Relaxed structures: P63/mmc BN(0001) on F-43m GaSb(111)A

12 cells of BN(0001) on 4 of GaSb(111)A, with [01-10] along [10-1]; the film is strained by −0.3% and −0.3% in the plane and +0.2% along its normal. The learned potential PET-MAD placed the film on the substrate, for up to three pairs of terminations. DFT then relaxed up to 6 Å on each side of the interface, with the rest of the substrate held and the rest of the film rigid, and the same atoms of each slab alone.

The interface (72 B, 28 Ga, 72 N and 28 Sb atoms), relaxed in r2SCAN+rVV10:
200
Lattice="8.6404 0 0 -4.3202 7.4828 0 0 0 56" pbc="T T F"
Ga 6.496 1.234 6.625
Sb -2.151 6.231 7.741
Sb -0.083 2.436 8.008
Sb 4.427 2.434 8.002
Sb 2.173 6.338 8.008
Ga 2.172 3.735 8.583
Ga -2.151 3.876 8.93
Ga -4.188 7.411 8.93
Ga -0.111 7.408 8.928
Sb 2.162 3.74 11.396
Sb -2.159 3.747 11.57
Sb -4.312 7.479 11.568
Sb -0.005 7.479 11.567
Ga 2.16 1.247 12.403
Ga 6.48 1.247 12.403
Ga 0 4.989 12.403
Ga 4.32 4.989 12.403
Sb 2.16 1.247 15.049
Sb 6.48 1.247 15.049
Sb 0 4.989 15.049
Sb 4.32 4.989 15.049
Ga 0 2.494 15.931
Ga 4.32 2.494 15.931
Ga -2.16 6.236 15.931
Ga 2.16 6.236 15.931
Sb 0 2.494 18.576
Sb 4.32 2.494 18.576
Sb -2.16 6.236 18.576
Sb 2.16 6.236 18.576
Ga 0 0 19.458
Ga 4.32 0 19.458
Ga -2.16 3.741 19.458
Ga 2.16 3.741 19.458
Sb 0 0 22.104
Sb 4.32 0 22.104
Sb -2.16 3.741 22.104
Sb 2.16 3.741 22.104
Ga 2.16 1.247 22.985
Ga 6.48 1.247 22.985
Ga 0 4.989 22.985
Ga 4.32 4.989 22.985
Sb 2.136 1.245 25.625
Sb 6.49 1.239 25.626
Sb 4.308 5.006 25.625
Sb -0.019 4.995 25.652
Ga 4.315 2.494 26.466
Ga -0.008 2.501 26.565
Ga -2.183 6.246 26.573
Ga 2.147 6.234 26.564
Sb 0.006 2.174 29.244
Sb 4.34 2.477 29.155
Sb -2.53 6.443 29.248
Sb 2.434 6.379 29.244
Ga 2.018 3.815 29.334
Ga -1.999 3.871 29.327
Ga -0.037 7.27 29.327
N 2.164 3.732 32.732
N 6.484 3.731 32.731
N 0.003 7.472 32.73
N 2.164 1.238 32.766
B 3.602 1.239 32.759
N 6.484 1.236 32.763
B 7.925 1.236 32.777
N 0.004 2.485 32.801
B 1.442 2.482 32.765
N 4.324 2.484 32.783
B 5.764 2.481 32.758
B -0.714 3.73 32.761
B 3.606 3.731 32.759
N 0.004 4.978 32.755
B 1.444 4.981 32.762
N 4.325 4.978 32.765
B 5.764 4.981 32.766
N -2.155 6.225 32.803
B -0.718 6.223 32.763
N 2.164 6.225 32.801
B 3.605 6.226 32.778
B -2.877 7.473 32.779
B 1.446 7.471 32.763
N 4.325 7.472 32.787
N 1.435 0.004 36.06
B 4.315 0.004 36.058
N 5.755 0.005 36.057
B 8.636 0.005 36.06
B 2.155 1.252 36.058
N 3.596 1.252 36.057
B 6.475 1.252 36.057
N 7.915 1.251 36.06
B -0.005 2.498 36.059
N 1.435 2.499 36.057
B 4.316 2.499 36.055
N 5.756 2.499 36.056
N -0.725 3.745 36.057
B 2.155 3.746 36.059
N 3.595 3.745 36.056
B 6.476 3.746 36.058
B -0.005 4.993 36.058
N 1.435 4.993 36.057
B 4.315 4.993 36.057
N 5.755 4.993 36.057
B -2.165 6.24 36.058
N -0.725 6.239 36.057
B 2.155 6.24 36.058
N 3.595 6.24 36.06
N 2.15 1.243 39.37
B 3.59 1.243 39.37
N 6.47 1.243 39.37
B 7.91 1.243 39.37
N -0.01 2.49 39.37
B 1.43 2.49 39.37
N 4.31 2.49 39.37
B 5.75 2.49 39.37
B -0.73 3.738 39.37
N 2.15 3.738 39.37
B 3.59 3.738 39.37
N 6.47 3.738 39.37
N -0.01 4.985 39.37
B 1.43 4.985 39.37
N 4.31 4.985 39.37
B 5.75 4.985 39.37
N -2.17 6.232 39.37
B -0.73 6.232 39.37
N 2.15 6.232 39.37
B 3.59 6.232 39.37
B -2.89 7.479 39.37
N -0.01 7.479 39.37
B 1.43 7.479 39.37
N 4.31 7.479 39.37
B 2.15 1.243 42.614
N 3.59 1.243 42.614
B 6.47 1.243 42.614
N 7.91 1.243 42.614
B -0.01 2.49 42.614
N 1.43 2.49 42.614
B 4.31 2.49 42.614
N 5.75 2.49 42.614
N -0.73 3.738 42.614
B 2.15 3.738 42.614
N 3.59 3.738 42.614
B 6.47 3.738 42.614
B -0.01 4.985 42.614
N 1.43 4.985 42.614
B 4.31 4.985 42.614
N 5.75 4.985 42.614
B -2.17 6.232 42.614
N -0.73 6.232 42.614
B 2.15 6.232 42.614
N 3.59 6.232 42.614
N -2.89 7.479 42.614
B -0.01 7.479 42.614
N 1.43 7.479 42.614
B 4.31 7.479 42.614
N 2.152 1.232 45.962
B 3.592 1.232 45.962
N 6.472 1.232 45.962
B 7.912 1.232 45.962
N -0.008 2.479 45.962
B 1.432 2.479 45.962
N 4.312 2.479 45.962
B 5.752 2.479 45.962
B -0.728 3.726 45.962
N 2.152 3.726 45.962
B 3.592 3.726 45.962
N 6.472 3.726 45.962
N -0.008 4.973 45.962
B 1.432 4.973 45.962
N 4.312 4.973 45.962
B 5.752 4.973 45.962
N -2.168 6.221 45.962
B -0.728 6.221 45.962
N 2.152 6.221 45.962
B 3.592 6.221 45.962
B -2.888 7.468 45.962
N -0.008 7.468 45.962
B 1.432 7.468 45.962
N 4.312 7.468 45.962
B 2.158 1.238 49.303
N 3.598 1.238 49.302
B 6.478 1.238 49.303
N 7.918 1.238 49.302
B -0.003 2.485 49.303
N 1.437 2.485 49.302
B 4.318 2.485 49.303
N 5.758 2.485 49.302
N -0.723 3.732 49.302
B 2.158 3.732 49.303
N 3.598 3.732 49.302
B 6.478 3.732 49.303
B -0.003 4.979 49.303
N 1.437 4.979 49.302
B 4.318 4.979 49.303
N 5.758 4.979 49.302
B -2.163 6.226 49.303
N -0.723 6.226 49.302
B 2.158 6.226 49.303
N 3.598 6.226 49.302
N -2.883 7.473 49.302
B -0.003 7.473 49.303
N 1.437 7.473 49.302
B 4.318 7.473 49.303

The strained slab of P63/mmc BN(0001) alone (72 B and 72 N atoms), relaxed in r2SCAN+rVV10:
144
Lattice="8.6404 0 0 -4.3202 7.4828 0 0 0 30.24" pbc="T T F"
N 2.162 1.242 6.812
B 3.602 1.243 6.811
N 6.481 1.243 6.813
B 7.922 1.243 6.812
N 0.001 2.49 6.813
B 1.442 2.49 6.812
N 4.322 2.49 6.812
B 5.762 2.49 6.812
B -0.718 3.737 6.811
N 2.162 3.737 6.813
B 3.602 3.737 6.812
N 6.482 3.737 6.813
N 0.001 4.984 6.813
B 1.442 4.984 6.812
N 4.321 4.984 6.813
B 5.762 4.984 6.811
N -2.159 6.231 6.813
B -0.719 6.231 6.811
N 2.162 6.232 6.813
B 3.602 6.231 6.811
N -4.318 7.479 6.813
B -2.878 7.478 6.812
N 0.001 7.478 6.813
B 1.442 7.479 6.812
N 1.429 0 10.141
B 4.309 0.001 10.141
N 5.749 0.001 10.141
B 8.629 0.001 10.141
B 2.148 1.248 10.142
N 3.588 1.248 10.141
B 6.469 1.248 10.142
N 7.909 1.248 10.141
B -0.011 2.495 10.142
N 1.429 2.495 10.141
B 4.309 2.495 10.142
N 5.749 2.494 10.141
N -0.731 3.742 10.141
B 2.149 3.742 10.142
N 3.589 3.742 10.141
B 6.469 3.742 10.141
B -0.011 4.989 10.142
N 1.429 4.989 10.141
B 4.309 4.99 10.142
N 5.75 4.989 10.141
B -2.171 6.237 10.141
N -0.731 6.236 10.141
B 2.148 6.236 10.141
N 3.589 6.237 10.141
B 1.428 0.006 13.497
N 4.309 0.006 13.497
B 5.748 0.006 13.497
N 8.629 0.006 13.497
N 2.148 1.253 13.497
B 3.588 1.253 13.497
N 6.469 1.253 13.497
B 7.909 1.253 13.497
N -0.012 2.5 13.497
B 1.428 2.5 13.497
N 4.309 2.5 13.497
B 5.749 2.5 13.497
B -0.732 3.747 13.497
N 2.148 3.747 13.497
B 3.588 3.747 13.497
N 6.469 3.747 13.497
N -0.012 4.994 13.497
B 1.428 4.994 13.497
N 4.309 4.994 13.497
B 5.748 4.994 13.497
N -2.172 6.241 13.497
B -0.732 6.241 13.497
N 2.148 6.241 13.497
B 3.588 6.241 13.497
N 1.428 0.006 16.741
B 4.309 0.006 16.741
N 5.748 0.006 16.741
B 8.629 0.006 16.741
B 2.148 1.253 16.741
N 3.588 1.253 16.741
B 6.469 1.253 16.741
N 7.909 1.253 16.741
B -0.012 2.5 16.741
N 1.428 2.5 16.741
B 4.309 2.5 16.741
N 5.749 2.5 16.741
N -0.732 3.747 16.741
B 2.148 3.747 16.741
N 3.588 3.747 16.741
B 6.469 3.747 16.741
B -0.012 4.994 16.741
N 1.428 4.994 16.741
B 4.309 4.994 16.741
N 5.748 4.994 16.741
B -2.172 6.241 16.741
N -0.732 6.241 16.741
B 2.148 6.241 16.741
N 3.588 6.241 16.741
N 2.15 1.242 20.089
B 3.591 1.242 20.089
N 6.47 1.242 20.089
B 7.911 1.242 20.089
N -0.01 2.489 20.089
B 1.43 2.489 20.089
N 4.31 2.489 20.089
B 5.751 2.489 20.089
B -0.73 3.736 20.089
N 2.15 3.736 20.089
B 3.59 3.736 20.089
N 6.47 3.736 20.089
N -0.01 4.983 20.089
B 1.43 4.983 20.089
N 4.31 4.983 20.089
B 5.751 4.983 20.089
N -2.17 6.23 20.089
B -0.73 6.23 20.089
N 2.15 6.23 20.089
B 3.59 6.23 20.089
B -2.89 7.477 20.089
N -0.01 7.477 20.089
B 1.43 7.477 20.089
N 4.31 7.477 20.089
N 1.436 0 23.429
B 4.316 0 23.43
N 5.756 0 23.429
B 8.636 0 23.43
B 2.156 1.247 23.43
N 3.596 1.247 23.429
B 6.476 1.247 23.43
N 7.916 1.247 23.429
B -0.004 2.494 23.43
N 1.436 2.494 23.429
B 4.316 2.494 23.43
N 5.756 2.494 23.429
N -0.724 3.741 23.429
B 2.156 3.741 23.43
N 3.596 3.741 23.429
B 6.476 3.741 23.43
B -0.004 4.989 23.43
N 1.436 4.989 23.429
B 4.316 4.989 23.43
N 5.756 4.989 23.429
B -2.164 6.236 23.43
N -0.724 6.236 23.429
B 2.156 6.236 23.43
N 3.596 6.236 23.429

The interface (72 B, 28 Ga, 72 N and 28 Sb atoms), relaxed in r2SCAN+rVV10:
200
Lattice="8.6404 0 0 -4.3202 7.4828 0 0 0 57.6" pbc="T T F"
Sb 4.328 2.41 6.704
Sb -2.087 6.268 6.709
Sb 2.109 6.266 6.714
Ga 2.681 4.026 7.932
Ga 5.975 4.029 7.932
Ga 4.331 6.895 7.934
Ga 0.008 7.478 7.906
Sb 0.008 0.006 10.526
Sb -2.148 3.733 10.527
Sb 2.162 3.735 10.527
Sb 0.007 7.478 10.553
Ga 2.177 1.242 11.421
Ga 6.477 1.24 11.42
Ga 0.006 4.994 11.42
Ga 4.328 4.988 11.436
Sb 2.16 1.247 14.078
Sb 6.48 1.247 14.078
Sb 0 4.989 14.078
Sb 4.32 4.989 14.078
Ga 0 2.494 14.96
Ga 4.32 2.494 14.96
Ga -2.16 6.236 14.96
Ga 2.16 6.236 14.96
Sb 0 2.494 17.605
Sb 4.32 2.494 17.605
Sb -2.16 6.236 17.605
Sb 2.16 6.236 17.605
Ga 0 0 18.487
Ga 4.32 0 18.487
Ga -2.16 3.741 18.487
Ga 2.16 3.741 18.487
Sb 0 0 21.133
Sb 4.32 0 21.133
Sb -2.16 3.741 21.133
Sb 2.16 3.741 21.133
Ga 2.16 1.247 22.015
Ga 6.48 1.247 22.015
Ga 0 4.989 22.015
Ga 4.32 4.989 22.015
Sb 2.16 1.247 24.66
Sb 6.48 1.247 24.66
Sb 0 4.989 24.66
Sb 4.32 4.989 24.66
Ga 2.157 6.237 25.115
Ga 0.028 2.479 25.669
Ga 4.291 2.482 25.672
Ga -2.163 6.267 25.672
Sb 2.165 6.237 27.608
Sb 0.087 2.448 28.437
Sb 4.221 2.446 28.437
Sb -2.163 6.351 28.437
Ga 6.47 3.751 28.596
Ga 2.145 4.14 29.217
Ga 0.357 7.282 29.215
Ga 3.974 7.304 29.216
Sb 2.166 6.242 31.073
B 0.248 0.013 34.316
N 3.13 0.015 34.295
B 4.569 0.013 34.334
N 0.968 1.26 34.285
B 2.408 1.261 34.286
N 5.29 1.26 34.308
B 6.73 1.26 34.321
N -1.192 2.509 34.288
B 0.248 2.507 34.292
N 3.129 2.508 34.288
B 4.569 2.507 34.292
B -1.912 3.756 34.287
N 0.969 3.755 34.309
B 2.409 3.755 34.321
N 5.289 3.755 34.285
N -1.191 5.003 34.296
B 0.248 5.002 34.334
B 4.568 5.002 34.317
N -3.352 6.249 34.3
B -1.911 6.25 34.296
N 7.449 0.014 34.36
N 3.13 5.001 34.361
N 0.966 6.249 34.388
B 2.408 6.249 34.371
N 0.278 0.028 37.594
B 3.159 0.028 37.593
N 4.599 0.029 37.596
B 7.479 0.028 37.597
B 0.998 1.276 37.592
N 2.438 1.275 37.59
B 5.319 1.276 37.594
N 6.759 1.275 37.594
B -1.162 2.523 37.592
N 0.278 2.523 37.591
B 3.159 2.522 37.592
N 4.598 2.523 37.591
N -1.882 3.77 37.59
B 0.999 3.769 37.595
N 2.439 3.769 37.595
B 5.319 3.77 37.592
B -1.161 5.017 37.593
N 0.279 5.016 37.597
B 3.159 5.017 37.597
N 4.599 5.017 37.594
B -3.321 6.264 37.593
N -1.881 6.264 37.591
B 0.998 6.264 37.599
N 2.438 6.264 37.602
B 0.28 0.024 40.907
N 3.16 0.024 40.907
B 4.6 0.024 40.907
N 7.48 0.024 40.907
N 1 1.271 40.907
B 2.44 1.271 40.907
N 5.32 1.271 40.907
B 6.76 1.271 40.907
N -1.16 2.518 40.907
B 0.28 2.518 40.907
N 3.16 2.518 40.907
B 4.6 2.518 40.907
B -1.88 3.765 40.907
N 1 3.765 40.907
B 2.44 3.765 40.907
N 5.32 3.765 40.907
N -1.16 5.013 40.907
B 0.28 5.013 40.907
N 3.16 5.013 40.907
B 4.6 5.013 40.907
N -3.32 6.26 40.907
B -1.88 6.26 40.907
N 1 6.26 40.907
B 2.44 6.26 40.907
N 0.28 0.024 44.151
B 3.16 0.024 44.151
N 4.6 0.024 44.151
B 7.48 0.024 44.151
B 1 1.271 44.151
N 2.44 1.271 44.151
B 5.32 1.271 44.151
N 6.76 1.271 44.151
B -1.16 2.518 44.151
N 0.28 2.518 44.151
B 3.16 2.518 44.151
N 4.6 2.518 44.151
N -1.88 3.765 44.151
B 1 3.765 44.151
N 2.44 3.765 44.151
B 5.32 3.765 44.151
B -1.16 5.013 44.151
N 0.28 5.013 44.151
B 3.16 5.013 44.151
N 4.6 5.013 44.151
B -3.32 6.26 44.151
N -1.88 6.26 44.151
B 1 6.26 44.151
N 2.44 6.26 44.151
B 0.282 0.013 47.499
N 3.162 0.013 47.499
B 4.602 0.013 47.499
N 7.482 0.013 47.499
N 1.002 1.26 47.499
B 2.442 1.26 47.499
N 5.322 1.26 47.499
B 6.762 1.26 47.499
N -1.159 2.507 47.499
B 0.282 2.507 47.499
N 3.162 2.507 47.499
B 4.602 2.507 47.499
B -1.878 3.754 47.499
N 1.002 3.754 47.499
B 2.442 3.754 47.499
N 5.322 3.754 47.499
N -1.159 5.001 47.499
B 0.282 5.001 47.499
N 3.162 5.001 47.499
B 4.602 5.001 47.499
N -3.319 6.248 47.499
B -1.878 6.248 47.499
N 1.002 6.248 47.499
B 2.442 6.248 47.499
N 0.287 0.018 50.839
B 3.167 0.018 50.84
N 4.607 0.018 50.839
B 7.488 0.018 50.84
B 1.007 1.266 50.84
N 2.447 1.265 50.839
B 5.327 1.266 50.84
N 6.767 1.265 50.839
B -1.153 2.513 50.84
N 0.287 2.513 50.839
B 3.167 2.513 50.84
N 4.607 2.513 50.839
N -1.873 3.76 50.839
B 1.007 3.76 50.84
N 2.447 3.76 50.839
B 5.327 3.76 50.84
B -1.153 5.007 50.84
N 0.287 5.007 50.839
B 3.167 5.007 50.84
N 4.607 5.007 50.839
B -3.313 6.254 50.84
N -1.873 6.254 50.839
B 1.007 6.254 50.84
N 2.447 6.254 50.839
